Relaxed structures from a DFT study of cyclo[C(CH2CH3)(O)CHCHCHCH] adsorbed on Mo(110)

They can include metastable forms and reference structures, such as a clean host or a free molecule. Learned potentials proposed many of the starting structures, and made any amorphous part.

A slab (C7H9Mo64O), relaxed in rev-vdW-DF2 with the first 32 atoms held:
81
Lattice="10.9074 0 0 -3.6358 10.2836 0 0 0 25" pbc="T T F"
Mo 0 0 6
Mo 2.727 0 6
Mo 5.454 0 6
Mo 8.181 0 6
Mo -0.909 2.571 6
Mo 1.818 2.571 6
Mo 4.545 2.571 6
Mo 7.272 2.571 6
Mo -1.818 5.142 6
Mo 0.909 5.142 6
Mo 3.636 5.142 6
Mo 6.363 5.142 6
Mo -2.727 7.713 6
Mo 0 7.713 6
Mo 2.727 7.713 6
Mo 5.454 7.713 6
Mo 0.909 1.285 8.226
Mo 3.636 1.285 8.226
Mo 6.363 1.285 8.226
Mo 9.089 1.285 8.226
Mo 0 3.856 8.226
Mo 2.727 3.856 8.226
Mo 5.454 3.856 8.226
Mo 8.181 3.856 8.226
Mo -0.909 6.427 8.226
Mo 1.818 6.427 8.226
Mo 4.545 6.427 8.226
Mo 7.272 6.427 8.226
Mo -1.818 8.998 8.226
Mo 0.909 8.998 8.226
Mo 3.636 8.998 8.226
Mo 6.363 8.998 8.226
Mo 1.806 2.546 10.427
Mo 6.366 5.172 10.436
Mo 5.453 0.003 10.456
Mo 8.172 0.001 10.471
Mo 4.535 2.57 10.457
Mo 7.258 2.584 10.471
Mo 9.993 2.57 10.456
Mo -1.81 5.143 10.452
Mo 0.913 5.137 10.46
Mo 3.649 5.157 10.49
Mo -2.718 7.715 10.47
Mo 0.01 7.707 10.456
Mo 2.741 7.699 10.491
Mo 5.46 7.723 10.457
Mo -0.902 10.272 10.463
Mo 7.267 10.277 10.467
Mo 0.87 1.273 12.568
Mo 3.662 1.282 12.629
Mo 6.397 1.29 12.602
Mo 9.108 1.285 12.617
Mo 2.659 3.786 12.596
Mo -0.031 3.864 12.608
Mo 8.212 3.858 12.587
Mo -0.858 6.421 12.605
Mo 7.287 6.431 12.576
Mo -1.804 9.006 12.602
Mo 0.916 9.01 12.6
Mo 3.646 9.047 12.588
Mo 6.369 8.99 12.596
Mo 5.48 3.901 12.719
Mo 4.584 6.395 12.721
Mo 1.79 6.483 12.678
O 3.159 6.487 14.269
C 3.76 2.993 14.554
C 5.133 3.517 14.8
C 2.773 4.07 14.764
C 5.007 4.986 14.763
H 3.535 1.961 14.904
C 3.545 5.342 15.115
H 1.874 3.843 15.345
H 5.78 5.566 15.28
H 5.828 2.992 15.459
H 1.66 7.094 16.295
C 3.386 5.795 16.567
H 4.095 6.623 16.741
H 1.235 5.437 16.778
C 1.969 6.244 16.92
H 3.705 4.957 17.212
H 1.916 6.559 17.972

A slab (C7H9Mo64O), relaxed in rev-vdW-DF2 with the first 32 atoms held:
81
Lattice="10.9074 0 0 -3.6358 10.2836 0 0 0 25" pbc="T T F"
Mo 0 0 6
Mo 2.727 0 6
Mo 5.454 0 6
Mo 8.181 0 6
Mo -0.909 2.571 6
Mo 1.818 2.571 6
Mo 4.545 2.571 6
Mo 7.272 2.571 6
Mo -1.818 5.142 6
Mo 0.909 5.142 6
Mo 3.636 5.142 6
Mo 6.363 5.142 6
Mo -2.727 7.713 6
Mo 0 7.713 6
Mo 2.727 7.713 6
Mo 5.454 7.713 6
Mo 0.909 1.285 8.226
Mo 3.636 1.285 8.226
Mo 6.363 1.285 8.226
Mo 9.089 1.285 8.226
Mo 0 3.856 8.226
Mo 2.727 3.856 8.226
Mo 5.454 3.856 8.226
Mo 8.181 3.856 8.226
Mo -0.909 6.427 8.226
Mo 1.818 6.427 8.226
Mo 4.545 6.427 8.226
Mo 7.272 6.427 8.226
Mo -1.818 8.998 8.226
Mo 0.909 8.998 8.226
Mo 3.636 8.998 8.226
Mo 6.363 8.998 8.226
Mo 0.005 0.001 10.439
Mo -0.9 2.55 10.43
Mo 7.251 2.558 10.446
Mo 2.727 0.012 10.467
Mo 1.801 2.585 10.473
Mo 4.53 2.58 10.458
Mo 3.639 5.137 10.455
Mo 6.359 5.135 10.482
Mo 9.075 5.133 10.462
Mo 0.886 5.154 10.486
Mo -2.718 7.71 10.466
Mo 0.002 7.722 10.453
Mo 2.737 7.704 10.466
Mo 5.464 7.709 10.465
Mo 1.814 10.28 10.467
Mo 4.545 10.282 10.46
Mo 9.11 1.248 12.571
Mo 0.894 1.316 12.599
Mo 3.658 1.296 12.617
Mo 6.339 1.272 12.575
Mo 8.226 3.771 12.568
Mo 2.794 3.865 12.592
Mo 1.859 6.446 12.579
Mo 4.503 6.486 12.603
Mo 0.906 9.009 12.592
Mo 3.622 9.017 12.616
Mo 6.379 8.989 12.6
Mo -1.82 9.059 12.574
Mo -0.067 3.842 12.707
Mo 5.435 3.915 12.662
Mo 7.296 6.522 12.704
Mo -0.898 6.456 12.777
O 7.04 4.753 13.996
C 9.374 4.075 14.657
C -0.372 5.005 14.742
C 8.642 6.381 14.76
C 8.138 4.956 15.001
C -0.82 6.375 14.957
H 0.594 4.683 15.146
H 9.444 3.148 15.238
H 8.066 7.203 15.207
H -0.255 7.114 15.521
H 7.167 3.623 16.354
C 7.53 4.665 16.367
H 6.641 5.311 16.471
H 9.376 4.242 17.46
C 8.488 4.886 17.536
H -2.077 5.929 17.585
H 7.987 4.652 18.485

A slab (C7H9Mo64O), relaxed in rev-vdW-DF2 with the first 32 atoms held:
81
Lattice="10.9074 0 0 -3.6358 10.2836 0 0 0 25" pbc="T T F"
Mo 0 0 6
Mo 2.727 0 6
Mo 5.454 0 6
Mo 8.181 0 6
Mo -0.909 2.571 6
Mo 1.818 2.571 6
Mo 4.545 2.571 6
Mo 7.272 2.571 6
Mo -1.818 5.142 6
Mo 0.909 5.142 6
Mo 3.636 5.142 6
Mo 6.363 5.142 6
Mo -2.727 7.713 6
Mo 0 7.713 6
Mo 2.727 7.713 6
Mo 5.454 7.713 6
Mo 0.909 1.285 8.226
Mo 3.636 1.285 8.226
Mo 6.363 1.285 8.226
Mo 9.089 1.285 8.226
Mo 0 3.856 8.226
Mo 2.727 3.856 8.226
Mo 5.454 3.856 8.226
Mo 8.181 3.856 8.226
Mo -0.909 6.427 8.226
Mo 1.818 6.427 8.226
Mo 4.545 6.427 8.226
Mo 7.272 6.427 8.226
Mo -1.818 8.998 8.226
Mo 0.909 8.998 8.226
Mo 3.636 8.998 8.226
Mo 6.363 8.998 8.226
Mo 1.846 2.585 10.435
Mo 8.161 7.692 10.427
Mo 2.736 0.018 10.491
Mo 5.435 0.009 10.492
Mo 8.184 0 10.457
Mo -0.893 2.562 10.469
Mo 4.552 2.58 10.457
Mo 7.275 2.563 10.472
Mo 6.358 5.135 10.467
Mo 9.09 5.136 10.455
Mo 0.908 5.15 10.452
Mo 3.635 5.151 10.47
Mo -0.006 7.715 10.461
Mo 2.717 7.721 10.457
Mo 5.44 7.716 10.463
Mo 7.274 10.274 10.458
Mo 6.406 1.311 12.588
Mo 9.086 1.318 12.605
Mo -0.009 3.887 12.586
Mo 2.726 3.872 12.575
Mo 5.442 3.859 12.597
Mo 8.175 3.873 12.617
Mo -0.892 6.4 12.609
Mo 4.547 6.443 12.601
Mo 7.272 6.383 12.568
Mo 1.795 6.473 12.605
Mo -1.865 8.905 12.597
Mo 3.643 9.009 12.6
Mo 6.35 9.02 12.629
Mo 0.942 1.329 12.71
Mo 3.59 1.31 12.727
Mo 0.97 8.991 12.68
O 0.503 10.276 14.274
C -2.988 9.652 14.558
C 0.672 0.841 14.787
C 2.096 1.227 14.763
C -1.638 9.098 14.77
H 7.029 9.09 14.915
C -0.708 10.258 15.118
H 2.372 2.152 15.282
H -1.532 8.175 15.349
H -0.063 1.318 15.439
C -0.204 10.245 16.563
H 4.109 0.824 16.689
H 0.415 9.338 16.681
H 1.728 0.914 17.546
H -1.995 9.423 17.507
C -1.311 10.277 17.615
H -0.88 10.234 18.624

A slab (C7H9Mo64O), relaxed in rev-vdW-DF2 with the first 32 atoms held:
81
Lattice="10.9074 0 0 -3.6358 10.2836 0 0 0 25" pbc="T T F"
Mo 0 0 6
Mo 2.727 0 6
Mo 5.454 0 6
Mo 8.181 0 6
Mo -0.909 2.571 6
Mo 1.818 2.571 6
Mo 4.545 2.571 6
Mo 7.272 2.571 6
Mo -1.818 5.142 6
Mo 0.909 5.142 6
Mo 3.636 5.142 6
Mo 6.363 5.142 6
Mo -2.727 7.713 6
Mo 0 7.713 6
Mo 2.727 7.713 6
Mo 5.454 7.713 6
Mo 0.909 1.285 8.226
Mo 3.636 1.285 8.226
Mo 6.363 1.285 8.226
Mo 9.089 1.285 8.226
Mo 0 3.856 8.226
Mo 2.727 3.856 8.226
Mo 5.454 3.856 8.226
Mo 8.181 3.856 8.226
Mo -0.909 6.427 8.226
Mo 1.818 6.427 8.226
Mo 4.545 6.427 8.226
Mo 7.272 6.427 8.226
Mo -1.818 8.998 8.226
Mo 0.909 8.998 8.226
Mo 3.636 8.998 8.226
Mo 6.363 8.998 8.226
Mo 3.631 5.119 10.446
Mo -0.001 7.718 10.439
Mo 2.704 7.715 10.43
Mo 0.008 0.005 10.453
Mo 2.738 0.004 10.467
Mo 1.817 2.566 10.468
Mo 4.559 2.561 10.458
Mo 7.267 2.571 10.455
Mo 9.988 2.578 10.466
Mo 0.908 5.142 10.46
Mo 6.358 5.136 10.482
Mo 9.083 5.151 10.465
Mo 5.45 7.696 10.462
Mo 8.175 7.721 10.467
Mo 1.837 10.273 10.473
Mo 4.564 10.267 10.486
Mo 0.92 1.287 12.593
Mo 3.638 1.309 12.618
Mo 9.094 1.331 12.579
Mo 6.349 1.351 12.592
Mo 0.022 3.85 12.616
Mo 2.722 3.829 12.575
Mo 8.25 3.837 12.603
Mo -0.923 6.439 12.6
Mo 1.776 6.434 12.571
Mo 4.449 6.441 12.568
Mo -1.759 9.017 12.574
Mo 0.943 8.995 12.6
Mo 5.516 3.856 12.659
Mo 7.354 6.481 12.704
Mo 3.646 8.93 12.708
Mo 6.387 9.018 12.779
O 5.768 5.649 13.995
C 4.351 7.629 14.655
C 4.848 9.03 14.745
C 6.77 7.699 14.755
C 5.594 6.75 14.998
C 6.288 9.06 14.96
H 4.224 9.835 15.149
H 3.452 7.395 15.235
H 7.736 7.424 15.201
H 6.801 9.837 15.524
H 4.534 4.254 15.868
H 3.432 5.533 16.419
C 5.545 6.117 16.382
C 4.428 5.091 16.573
H 6.526 5.643 16.559
H 5.449 6.941 17.111
H 4.457 4.679 17.592

A slab (C7H9Mo64O), relaxed in rev-vdW-DF2 with the first 32 atoms held:
81
Lattice="10.9074 0 0 -3.6358 10.2836 0 0 0 25" pbc="T T F"
Mo 0 0 6
Mo 2.727 0 6
Mo 5.454 0 6
Mo 8.181 0 6
Mo -0.909 2.571 6
Mo 1.818 2.571 6
Mo 4.545 2.571 6
Mo 7.272 2.571 6
Mo -1.818 5.142 6
Mo 0.909 5.142 6
Mo 3.636 5.142 6
Mo 6.363 5.142 6
Mo -2.727 7.713 6
Mo 0 7.713 6
Mo 2.727 7.713 6
Mo 5.454 7.713 6
Mo 0.909 1.285 8.226
Mo 3.636 1.285 8.226
Mo 6.363 1.285 8.226
Mo 9.089 1.285 8.226
Mo 0 3.856 8.226
Mo 2.727 3.856 8.226
Mo 5.454 3.856 8.226
Mo 8.181 3.856 8.226
Mo -0.909 6.427 8.226
Mo 1.818 6.427 8.226
Mo 4.545 6.427 8.226
Mo 7.272 6.427 8.226
Mo -1.818 8.998 8.226
Mo 0.909 8.998 8.226
Mo 3.636 8.998 8.226
Mo 6.363 8.998 8.226
Mo 0.006 0.024 10.443
Mo -0.91 2.588 10.435
Mo 2.71 7.708 10.435
Mo 5.434 7.699 10.443
Mo 1.826 2.575 10.476
Mo 4.548 2.569 10.455
Mo 7.285 2.557 10.477
Mo 0.905 5.144 10.467
Mo 3.635 5.133 10.475
Mo 6.376 5.132 10.46
Mo 9.085 5.141 10.456
Mo -0.001 7.717 10.456
Mo 8.165 7.724 10.482
Mo -0.895 10.274 10.46
Mo 1.836 10.276 10.477
Mo 4.558 10.274 10.499
Mo 0.912 1.319 12.543
Mo 4.514 6.413 12.543
Mo 3.679 1.259 12.618
Mo 2.741 3.846 12.602
Mo 5.493 3.824 12.618
Mo -0.013 3.863 12.599
Mo 8.198 3.859 12.61
Mo -0.903 6.423 12.607
Mo 1.807 6.436 12.598
Mo 7.302 6.39 12.633
Mo -1.773 8.982 12.633
Mo 0.912 8.98 12.61
Mo 6.278 1.345 12.662
Mo 9.134 1.302 12.665
Mo 3.634 8.949 12.664
Mo 6.449 8.939 12.743
O 7.685 0.348 13.971
C 10.008 0.135 14.665
C 5.021 8.507 14.661
C 6.427 8.059 14.77
C 7.263 9.243 14.774
C 4.949 9.991 15.026
H 10.377 1.091 15.069
H 4.244 7.84 15.066
H 6.729 7.084 15.171
H -2.624 9.281 15.177
C 8.015 0.106 16.374
H 7.993 1.208 16.424
H 3.331 10.047 16.417
H 5.192 8.716 17.519
C 5.18 9.815 17.543
H 6.223 10.164 17.524
H 4.738 10.126 18.499
